Relaxed point defects in InNaSb2K2 (Ibam)

Each is one defect in a periodic cell, named by the atoms that it adds and removes. Nearby atoms may have rearranged, and its site needn't be the most stable one. Unless it was free, the lattice is the bulk crystal's, which may come from another functional.

One interstitial H atom (HIn8K16Na8Sb16, charge +1), loosely relaxed in r2SCAN:
49
Lattice="7.1066 0 -7.2125 7.1066 0 7.2125 0 -16.1893 0" pbc="T T T"
Na 7.107 -8.128 -5.399
In 7.06 -0.17 -5.337
Sb 5.603 -14.516 -3.674
K 5.427 -10.869 -3.608
Sb 9.097 -9.809 -3.606
Sb 5.134 -6.455 -3.601
K 8.813 -5.412 -3.601
K 5.246 -2.904 -3.565
Sb 8.676 -1.761 -3.561
K 8.991 -13.383 -3.529
Na 3.642 -0.023 -1.949
In 3.571 -8.133 -1.803
Na 7.117 -8.128 -1.793
In 10.665 -8.133 -1.796
Na 10.631 -0.051 -1.76
In 7.113 -0.015 -1.794
Sb 1.663 -14.678 0.021
Sb 8.668 -14.529 0.012
K 5.296 -13.4 0.005
K 12.219 -13.412 -0.006
K 8.797 -10.85 0.009
K 1.723 -10.775 -0.008
Sb 5.141 -9.819 0.004
Sb 12.241 -9.82 0.004
Sb 1.989 -6.468 0.004
Sb 9.096 -6.447 0.011
K 5.398 -5.368 0.008
K 12.518 -5.406 0.004
K 1.848 -2.896 0.012
K 8.896 -2.851 0.034
Sb 12.621 -1.763 0.019
Sb 5.464 -1.628 0.019
H 0.666 -13.288 0.359
In 7.093 -16.186 1.824
In 3.574 -8.132 1.808
Na 7.117 -8.125 1.809
In 10.669 -8.136 1.809
Na 10.649 -0.041 1.792
Na 3.598 -0.058 1.977
K 8.975 -13.403 3.529
K 5.423 -10.848 3.618
Sb 9.101 -9.819 3.615
Sb 5.137 -6.457 3.611
K 8.814 -5.387 3.623
K 5.25 -2.904 3.619
Sb 8.66 -1.685 3.647
Sb 5.548 -14.493 3.672
Na 7.112 -8.126 5.408
In 6.998 -0.094 5.387

One interstitial H atom (HIn8K16Na8Sb16, atomic moments summing to 0.4 μB), relaxed in r2SCAN:
49
Lattice="7.1066 0 -7.2125 7.1066 0 7.2125 0 -16.1893 0" pbc="T T T"
Na 7.109 -8.129 -5.403
In 7.051 -0.147 -5.342
Sb 5.557 -14.484 -3.642
K 5.42 -10.884 -3.607
Sb 9.092 -9.816 -3.607
Sb 5.141 -6.457 -3.602
K 8.821 -5.388 -3.598
K 5.247 -2.862 -3.577
Sb 8.694 -1.773 -3.563
K 8.979 -13.433 -3.531
Na 3.626 -0.034 -1.939
In 3.568 -8.134 -1.803
Na 7.12 -8.13 -1.795
In 10.663 -8.135 -1.799
Na 10.636 -0.063 -1.762
In 7.11 -0.015 -1.801
Sb 1.698 -14.618 0.014
Sb 8.688 -14.523 0.018
K 12.228 -13.465 0.003
K 5.296 -13.444 0.01
K 8.804 -10.872 0.007
K 1.737 -10.804 -0.01
Sb 5.149 -9.817 0.004
Sb 12.246 -9.821 0.004
Sb 1.984 -6.464 0
Sb 9.09 -6.449 0.006
K 12.509 -5.383 0.002
K 5.396 -5.345 0.008
K 1.838 -2.853 0.018
K 8.91 -2.803 0.02
Sb 12.592 -1.79 0.018
Sb 5.446 -1.642 0.018
H 0.656 -13.268 0.382
In 3.576 -8.132 1.809
Na 7.116 -8.122 1.807
In 10.67 -8.135 1.806
In 7.092 -0.003 1.828
Na 10.656 -0.046 1.795
Na 3.593 -0.048 1.973
K 8.979 -13.444 3.548
K 5.416 -10.875 3.613
Sb 9.091 -9.814 3.61
Sb 5.142 -6.453 3.61
K 8.821 -5.37 3.615
K 5.245 -2.857 3.615
Sb 8.686 -1.72 3.622
Sb 5.533 -14.49 3.675
Na 7.111 -8.126 5.408
In 7.025 -0.111 5.398

One interstitial H atom (HIn16K32Na16Sb32, charge -1), relaxed in r2SCAN:
97
Lattice="0 0 -14.425 14.2132 0 -7.2125 0 -16.1893 0" pbc="T T T"
Na 14.189 -8.146 -19.797
Sb 12.699 -14.609 -18.132
Sb 9.037 -9.668 -18.078
K 9.027 -13.394 -17.982
Sb 12.241 -6.384 -18.028
K 8.811 -5.346 -18.028
K 12.355 -2.75 -18.02
Sb 8.688 -1.687 -18.016
K 12.262 -11.081 -17.77
Na 10.658 -16.099 -16.227
H 10.678 -12.569 -16.223
In 3.549 -8.1 -16.222
Na 7.1 -8.081 -16.217
In 10.659 -8.074 -16.223
In 7.095 -0.034 -16.197
K 9.063 -11.087 -14.683
Sb 1.61 -14.527 -14.455
K 5.265 -13.431 -14.399
K 12.304 -13.395 -14.45
K 1.692 -10.883 -14.412
Sb 5.124 -9.799 -14.439
Sb 12.28 -9.677 -14.368
Sb 1.972 -6.433 -14.408
Sb 9.085 -6.378 -14.421
K 5.409 -5.342 -14.42
K 12.514 -5.346 -14.432
K 1.864 -2.798 -14.438
K 8.966 -2.748 -14.424
Sb 5.497 -1.747 -14.421
Sb 12.633 -1.684 -14.433
Sb 8.615 -14.613 -14.315
Na 7.138 -8.141 -12.658
In 0.04 -0.072 -12.656
In 14.199 -16.184 -12.635
In 3.557 -8.121 -12.621
In 10.661 -8.062 -12.614
In 7.059 -0.072 -12.578
Na 3.548 -0.036 -12.617
Na 10.644 -0.044 -12.587
Sb 5.495 -14.528 -10.779
Sb 12.633 -14.519 -10.807
K 1.841 -13.433 -10.839
K 8.932 -13.424 -10.829
K 5.422 -10.884 -10.828
K 12.507 -10.871 -10.826
Sb 1.988 -9.803 -10.805
Sb 9.1 -9.778 -10.823
Sb 5.14 -6.434 -10.832
Sb 12.242 -6.38 -10.794
K 1.699 -5.343 -10.823
K 8.81 -5.339 -10.811
K 5.24 -2.795 -10.794
K 12.367 -2.783 -10.811
Sb 1.605 -1.749 -10.813
Sb 8.665 -1.742 -10.776
Na 0.005 -8.098 -9.025
In 3.559 -8.102 -9.022
Na 7.122 -8.097 -9.018
In 10.663 -8.092 -9.015
Na 14.206 -8.095 -9.011
In 0.011 -0.032 -9.039
Na 3.541 -0.023 -8.999
In 7.104 -0.021 -9.002
Na 10.66 -0.028 -9.014
Sb 1.559 -14.508 -7.22
Sb 8.688 -14.519 -7.215
K 5.257 -13.427 -7.209
K 12.388 -13.425 -7.198
K 1.691 -10.868 -7.202
K 8.816 -10.871 -7.195
Sb 5.13 -9.781 -7.208
Sb 12.222 -9.778 -7.206
Sb 2.002 -6.401 -7.221
Sb 9.085 -6.385 -7.231
K 5.404 -5.311 -7.228
K 12.517 -5.34 -7.214
K 1.844 -2.777 -7.208
K 8.954 -2.788 -7.209
Sb 5.533 -1.693 -7.186
Sb 12.655 -1.745 -7.25
In 7.123 -16.183 -5.386
In 3.554 -8.092 -5.41
In 10.665 -8.064 -5.411
Na 0.025 -8.042 -5.381
Na 7.083 -8.041 -5.435
Na 3.558 0.001 -5.407
Na 10.679 -0.046 -5.439
Sb 5.552 -14.506 -3.589
K 1.853 -13.43 -3.607
K 5.42 -10.867 -3.609
Sb 1.98 -9.779 -3.609
Sb 5.102 -6.395 -3.599
K 1.702 -5.309 -3.594
K 5.261 -2.774 -3.598
Sb 1.577 -1.691 -3.625
In 0.005 -0.021 -1.807
Na 3.563 -0.019 -1.809
